Relaxed surfaces of TiZnAl2 (P4/mmm)

Miller indices refer to the conventional cell with roughly a = 3.9 Å, c = 3.9 Å. A slab's termination, or an adsorbate's site, needn't be the most stable one. Unless it was free, the lattice is the bulk crystal's, which may come from another functional.

A (111) slab (8 Al, 4 Ti and 4 Zn atoms), relaxed in r2SCAN:
16
Lattice="5.522 0 0 2.7012 4.8162 0 0 0 21.4859" pbc="T T F"
Al 2.786 0.024 7.165
Al 1.384 2.418 7.165
Zn 4.12 2.413 7.223
Ti 0.017 0.01 7.48
Zn 1.429 0.837 9.581
Al 4.138 0.828 9.592
Al 2.746 3.205 9.592
Ti 5.509 3.226 9.633
Ti 2.834 1.66 11.853
Al 5.596 1.682 11.894
Zn 6.914 4.049 11.905
Al 4.204 4.059 11.894
Ti 0.102 0.06 14.006
Al 2.855 0.046 14.321
Al 1.436 2.468 14.321
Zn 4.223 2.473 14.263

A (111) slab with CO added as an adsorbate (8 Al, 1 C, 1 O, 4 Ti and 4 Zn atoms), relaxed in r2SCAN with the first 8 atoms held:
18
Lattice="5.522 0 0 2.7012 4.8162 0 0 0 21.4859" pbc="T T F"
Al 2.786 0.024 5.915
Al 1.384 2.418 5.915
Zn 4.12 2.413 5.973
Ti 0.017 0.01 6.23
Zn 1.429 0.837 8.331
Al 4.138 0.828 8.342
Al 2.746 3.205 8.342
Ti 5.509 3.226 8.383
Ti 2.836 1.661 10.628
Al 5.599 1.681 10.631
Al 4.205 4.061 10.631
Zn 6.922 4.054 10.631
Ti 0.11 0.064 12.765
Al 2.866 0.04 13.049
Al 1.436 2.481 13.05
Zn 4.23 2.477 12.999
C 0.138 0.074 14.82
O 0.153 0.078 15.969
